Relaxed structures from a DFT study of these cases:
- the reaction Zn* + H(Me2amd)(g) → Zn(Me2amd)* + H* (on O) (Me2amd = N,N'-dimethylacetamidinate) at a top Zn atom (originally bonded to 3 O) on bare wurtzite ZnO(10-10)
- a top Zn atom (originally bonded to 3 O) carrying 1 Me2amd (the surface has 1 H on its O atoms; Me2amd = N,N'-dimethylacetamidinate) on bare wurtzite ZnO(10-10)

They can include metastable forms and reference structures, such as a clean host or a free molecule. Learned potentials proposed many of the starting structures, and made any amorphous part.

A slab (C4H10N2O64Zn64), relaxed in r2SCAN+rVV10 with the first 64 atoms held:
144
Lattice="12.232 0 0 -5.4269 10.9622 0 0 0 30" pbc="T T F"
O 2.527 0.332 6
O 8.643 0.332 6
O 4.228 3.072 6
O 10.344 3.072 6
O -0.187 5.813 6
O 5.929 5.813 6
O 1.514 8.554 6
O 7.63 8.554 6
Zn 0.992 1.289 6.344
Zn 7.108 1.289 6.344
Zn 2.693 4.03 6.344
Zn 8.809 4.03 6.344
Zn -1.722 6.77 6.344
Zn 4.394 6.77 6.344
Zn -0.02 9.511 6.344
Zn 6.096 9.511 6.344
Zn 3.892 1.382 6.815
Zn 10.008 1.382 6.815
Zn -0.522 4.123 6.815
Zn 5.593 4.123 6.815
Zn 1.179 6.863 6.815
Zn 7.295 6.863 6.815
Zn -3.236 9.604 6.815
Zn 2.88 9.604 6.815
O 5.562 0.35 6.964
O 11.678 0.35 6.964
O 1.147 3.091 6.964
O 7.263 3.091 6.964
O 2.848 5.832 6.964
O 8.964 5.832 6.964
O -1.566 8.572 6.964
O 4.55 8.572 6.964
O 3.349 1.715 8.765
O 9.465 1.715 8.765
O -1.066 4.455 8.765
O 5.05 4.455 8.765
O 0.635 7.196 8.765
O 6.751 7.196 8.765
O -3.779 9.936 8.765
O 2.336 9.936 8.765
Zn 6.102 0.01 8.878
Zn 12.218 0.01 8.878
Zn 1.687 2.75 8.878
Zn 7.803 2.75 8.878
Zn 3.389 5.491 8.878
Zn 9.505 5.491 8.878
Zn -1.026 8.231 8.878
Zn 5.09 8.231 8.878
Zn 3.021 0.02 9.675
Zn 9.136 0.02 9.675
Zn 4.722 2.76 9.675
Zn 10.838 2.76 9.675
Zn 0.307 5.501 9.675
Zn 6.423 5.501 9.675
Zn 2.008 8.242 9.675
Zn 8.124 8.242 9.675
O 0.285 1.722 9.758
O 6.401 1.722 9.758
O 1.986 4.463 9.758
O 8.102 4.463 9.758
O -2.428 7.203 9.758
O 3.688 7.203 9.758
O -0.727 9.944 9.758
O 5.389 9.944 9.758
O 5.894 5.825 11.543
O 7.588 8.572 11.541
O 2.495 0.331 11.578
O 8.595 0.36 11.553
Zn 0.819 1.382 11.64
O 4.232 3.108 11.585
O 10.313 3.087 11.561
Zn 2.545 4.129 11.64
Zn 8.62 4.112 11.627
O -0.206 5.828 11.56
Zn -1.874 6.874 11.61
Zn 4.232 6.87 11.642
O 1.461 8.571 11.559
Zn -0.208 9.627 11.635
Zn 5.911 9.602 11.644
Zn 6.912 1.404 11.652
Zn 3.889 1.393 12.441
Zn 9.999 1.374 12.442
Zn -0.507 4.108 12.424
Zn 1.206 6.851 12.427
Zn 7.293 6.854 12.448
Zn 2.867 9.61 12.428
Zn 5.62 4.171 12.536
O 8.983 5.831 12.497
O -1.593 8.566 12.543
O 4.521 8.574 12.55
Zn -3.288 9.582 12.486
O 5.544 0.342 12.569
O 11.671 0.343 12.556
O 1.158 3.084 12.551
O 7.262 3.086 12.565
O 2.858 5.822 12.57
O -1.067 4.477 14.344
O 0.595 7.193 14.342
O 6.766 7.169 14.27
O 2.302 9.961 14.336
O 3.366 1.714 14.37
O 9.443 1.725 14.351
O 5.141 4.512 14.441
Zn 9.422 5.413 14.356
Zn -1.015 8.301 14.402
O -3.779 9.868 14.402
Zn 6.064 0.034 14.525
Zn 1.692 2.742 14.498
Zn 7.762 2.791 14.529
Zn 3.451 5.492 14.518
Zn 5.105 8.182 14.488
Zn 6.791 10.952 14.495
Zn -1.232 2.655 14.942
Zn 0.527 5.37 14.911
Zn 2.15 8.158 14.924
Zn 3.876 10.87 14.936
Zn 4.897 2.71 14.98
Zn -2.268 10.878 14.977
O 0.307 1.698 15.304
O 6.411 1.71 15.348
O 2.053 4.436 15.317
O 8.14 4.466 15.325
O -2.438 7.19 15.281
O 3.669 7.216 15.313
Zn 7.979 8.207 15.346
O 5.403 9.908 15.302
O -0.726 9.913 15.357
Zn 6.586 5.558 15.454
H -2.265 7.024 16.216
N 6.036 6.351 17.166
N 7.439 8.205 17.208
H 4.926 4.597 17.343
H -3.429 9.75 17.507
H 3.97 6.054 17.575
H 7.12 10.273 17.637
C 6.407 7.505 17.696
C 4.945 5.6 17.778
C -4.419 9.452 17.866
H 5.528 9.139 18.757
H 5.073 5.47 18.856
C 5.666 8.065 18.884
H 4.69 7.607 19.003
H -4.342 9.355 18.952
H 6.232 7.913 19.807

A slab (C4H10N2O64Zn64), relaxed in r2SCAN+rVV10 with the first 64 atoms held:
144
Lattice="12.232 0 0 -5.4269 10.9622 0 0 0 30" pbc="T T F"
O 2.527 0.332 6
O 8.643 0.332 6
O 4.228 3.072 6
O 10.344 3.072 6
O -0.187 5.813 6
O 5.929 5.813 6
O 1.514 8.554 6
O 7.63 8.554 6
Zn 0.992 1.289 6.344
Zn 7.108 1.289 6.344
Zn 2.693 4.03 6.344
Zn 8.809 4.03 6.344
Zn -1.722 6.77 6.344
Zn 4.394 6.77 6.344
Zn -0.02 9.511 6.344
Zn 6.096 9.511 6.344
Zn 3.892 1.382 6.815
Zn 10.008 1.382 6.815
Zn -0.522 4.123 6.815
Zn 5.593 4.123 6.815
Zn 1.179 6.863 6.815
Zn 7.295 6.863 6.815
Zn -3.236 9.604 6.815
Zn 2.88 9.604 6.815
O 5.562 0.35 6.964
O 11.678 0.35 6.964
O 1.147 3.091 6.964
O 7.263 3.091 6.964
O 2.848 5.832 6.964
O 8.964 5.832 6.964
O -1.566 8.572 6.964
O 4.55 8.572 6.964
O 3.349 1.715 8.765
O 9.465 1.715 8.765
O -1.066 4.455 8.765
O 5.05 4.455 8.765
O 0.635 7.196 8.765
O 6.751 7.196 8.765
O -3.779 9.936 8.765
O 2.336 9.936 8.765
Zn 6.102 0.01 8.878
Zn 12.218 0.01 8.878
Zn 1.687 2.75 8.878
Zn 7.803 2.75 8.878
Zn 3.389 5.491 8.878
Zn 9.505 5.491 8.878
Zn -1.026 8.231 8.878
Zn 5.09 8.231 8.878
Zn 3.021 0.02 9.675
Zn 9.136 0.02 9.675
Zn 4.722 2.76 9.675
Zn 10.838 2.76 9.675
Zn 0.307 5.501 9.675
Zn 6.423 5.501 9.675
Zn 2.008 8.242 9.675
Zn 8.124 8.242 9.675
O 0.285 1.722 9.758
O 6.401 1.722 9.758
O 1.986 4.463 9.758
O 8.102 4.463 9.758
O -2.428 7.203 9.758
O 3.688 7.203 9.758
O -0.727 9.944 9.758
O 5.389 9.944 9.758
O 2.489 0.34 11.549
O 7.6 8.568 11.546
O 8.593 0.355 11.559
Zn 0.839 1.394 11.626
Zn 6.907 1.404 11.64
O 4.185 3.056 11.584
O 10.306 3.109 11.553
Zn 8.62 4.15 11.64
O -0.209 5.818 11.555
O 5.915 5.849 11.584
Zn -1.896 6.854 11.633
Zn 4.224 6.863 11.634
O 1.49 8.563 11.558
Zn -0.193 9.617 11.634
Zn 5.949 9.606 11.62
Zn 2.519 4.119 11.652
Zn 9.99 1.402 12.404
Zn -0.514 4.118 12.442
Zn 5.574 4.125 12.439
Zn 1.176 6.855 12.442
Zn 2.868 9.605 12.426
O 5.556 0.346 12.543
O 11.643 0.362 12.52
Zn 3.85 1.334 12.528
O 7.25 3.097 12.545
O 8.958 5.828 12.548
Zn 7.324 6.903 12.513
O -1.538 8.54 12.511
Zn -3.197 9.57 12.463
O 1.145 3.074 12.588
O 2.854 5.826 12.574
O 4.549 8.588 12.554
Zn 0.133 0.098 14.342
O 9.472 1.736 14.337
O -1.091 4.503 14.337
O 0.607 7.198 14.343
O -3.776 9.916 14.267
O 3.337 1.627 14.44
O 5.058 4.435 14.379
O 6.795 7.228 14.422
Zn 5.087 8.122 14.4
O 2.335 9.917 14.359
Zn 1.712 2.715 14.544
Zn 7.778 2.781 14.479
Zn 3.388 5.475 14.528
Zn 9.464 5.569 14.504
Zn -1.102 8.255 14.474
Zn 0.602 10.96 14.484
Zn -1.237 2.721 14.943
Zn 3.769 10.956 14.942
Zn 4.885 2.602 14.958
Zn 0.476 5.397 14.957
Zn 6.613 5.408 14.959
Zn 2.144 8.11 14.965
O 0.252 1.714 15.336
O 6.46 1.679 15.301
O 2.003 4.435 15.345
O 8.145 4.442 15.326
O -2.454 7.232 15.312
O 3.715 7.202 15.341
O -0.72 9.916 15.292
O 5.4 9.964 15.257
Zn -3.997 8.306 15.425
Zn -2.391 10.795 15.409
H 5.879 9.812 16.099
N 2.084 0.003 17.141
N 7.454 9.129 17.06
H 6.483 7.294 17.258
H 3.417 1.586 17.386
H 1.727 2.044 17.598
C -4.312 10.244 17.662
C 2.46 1.252 17.793
C 6.635 8.201 17.847
H 5.633 8.583 18.082
H 7.115 7.906 18.784
H 0.265 0.807 18.901
H 2.596 1.148 18.873
C -4.943 10.703 18.955
H 6.37 10.172 19.178
H -4.257 10.555 19.792

A slab (C4H10N2O64Zn64), relaxed in r2SCAN+rVV10 with the first 64 atoms held:
144
Lattice="12.232 0 0 -5.4269 10.9622 0 0 0 30" pbc="T T F"
O 2.527 0.332 6
O 8.643 0.332 6
O 4.228 3.072 6
O 10.344 3.072 6
O -0.187 5.813 6
O 5.929 5.813 6
O 1.514 8.554 6
O 7.63 8.554 6
Zn 0.992 1.289 6.344
Zn 7.108 1.289 6.344
Zn 2.693 4.03 6.344
Zn 8.809 4.03 6.344
Zn -1.722 6.77 6.344
Zn 4.394 6.77 6.344
Zn -0.02 9.511 6.344
Zn 6.096 9.511 6.344
Zn 3.892 1.382 6.815
Zn 10.008 1.382 6.815
Zn -0.522 4.123 6.815
Zn 5.593 4.123 6.815
Zn 1.179 6.863 6.815
Zn 7.295 6.863 6.815
Zn -3.236 9.604 6.815
Zn 2.88 9.604 6.815
O 5.562 0.35 6.964
O 11.678 0.35 6.964
O 1.147 3.091 6.964
O 7.263 3.091 6.964
O 2.848 5.832 6.964
O 8.964 5.832 6.964
O -1.566 8.572 6.964
O 4.55 8.572 6.964
O 3.349 1.715 8.765
O 9.465 1.715 8.765
O -1.066 4.455 8.765
O 5.05 4.455 8.765
O 0.635 7.196 8.765
O 6.751 7.196 8.765
O -3.779 9.936 8.765
O 2.336 9.936 8.765
Zn 6.102 0.01 8.878
Zn 12.218 0.01 8.878
Zn 1.687 2.75 8.878
Zn 7.803 2.75 8.878
Zn 3.389 5.491 8.878
Zn 9.505 5.491 8.878
Zn -1.026 8.231 8.878
Zn 5.09 8.231 8.878
Zn 3.021 0.02 9.675
Zn 9.136 0.02 9.675
Zn 4.722 2.76 9.675
Zn 10.838 2.76 9.675
Zn 0.307 5.501 9.675
Zn 6.423 5.501 9.675
Zn 2.008 8.242 9.675
Zn 8.124 8.242 9.675
O 0.285 1.722 9.758
O 6.401 1.722 9.758
O 1.986 4.463 9.758
O 8.102 4.463 9.758
O -2.428 7.203 9.758
O 3.688 7.203 9.758
O -0.727 9.944 9.758
O 5.389 9.944 9.758
O 2.498 0.333 11.548
O 7.613 8.592 11.541
O 8.599 0.363 11.558
Zn 0.832 1.364 11.645
Zn 6.912 1.388 11.63
O 4.175 3.04 11.577
O 10.303 3.096 11.556
Zn 2.509 4.105 11.639
Zn 8.633 4.131 11.614
O -0.221 5.819 11.56
O 5.914 5.849 11.59
Zn -1.893 6.875 11.623
Zn 4.221 6.885 11.643
O 1.491 8.574 11.557
Zn -0.193 9.627 11.648
Zn 5.947 9.63 11.641
Zn 10.024 1.37 12.415
Zn -0.506 4.103 12.427
Zn 5.542 4.123 12.405
Zn 1.174 6.865 12.438
Zn 2.888 9.604 12.437
Zn 3.848 1.321 12.535
O 7.234 3.119 12.534
O 2.845 5.815 12.537
O 8.929 5.824 12.522
Zn 7.303 6.942 12.489
O -1.536 8.539 12.534
Zn -3.202 9.587 12.502
O 5.568 0.359 12.567
O 11.669 0.357 12.571
O 1.141 3.068 12.572
O 4.562 8.58 12.553
O 9.419 1.77 14.323
O -1.122 4.475 14.334
O -3.746 9.911 14.307
O 2.324 9.942 14.345
O 3.325 1.617 14.434
Zn 7.712 2.681 14.378
O 5.033 4.391 14.367
Zn -2.698 5.642 14.368
O 0.65 7.2 14.352
O 6.864 7.276 14.42
Zn 6.052 0.005 14.521
Zn 1.698 2.694 14.525
Zn 3.339 5.465 14.477
Zn -1.057 8.265 14.5
Zn 5.151 8.289 14.492
Zn -5.368 10.93 14.53
Zn -1.221 2.653 14.893
Zn 0.45 5.397 14.947
Zn 6.383 5.559 14.883
Zn 2.227 8.121 14.934
Zn 3.856 10.917 14.925
Zn 4.837 2.572 15
O 0.269 1.708 15.329
O 1.98 4.426 15.312
O 8.035 4.504 15.287
O -2.386 7.182 15.346
O 3.786 7.16 15.258
O -0.713 9.931 15.306
O 5.381 9.987 15.319
O 6.439 1.716 15.375
Zn -3.908 8.318 15.481
Zn -2.385 10.806 15.466
H 8.222 4.404 16.227
N 2.111 0.054 17.175
N 7.687 9.044 17.175
H 3.364 1.692 17.443
H 6.698 7.229 17.415
H 1.65 2.106 17.512
H 5.621 8.622 17.472
C -4.299 10.263 17.651
C 2.387 1.344 17.792
C 6.614 8.262 17.768
H 6.017 10.511 18.564
H 0.304 0.904 18.84
C -5.18 10.786 18.759
H 2.451 1.289 18.883
H 6.667 8.225 18.861
H -4.901 10.353 19.724
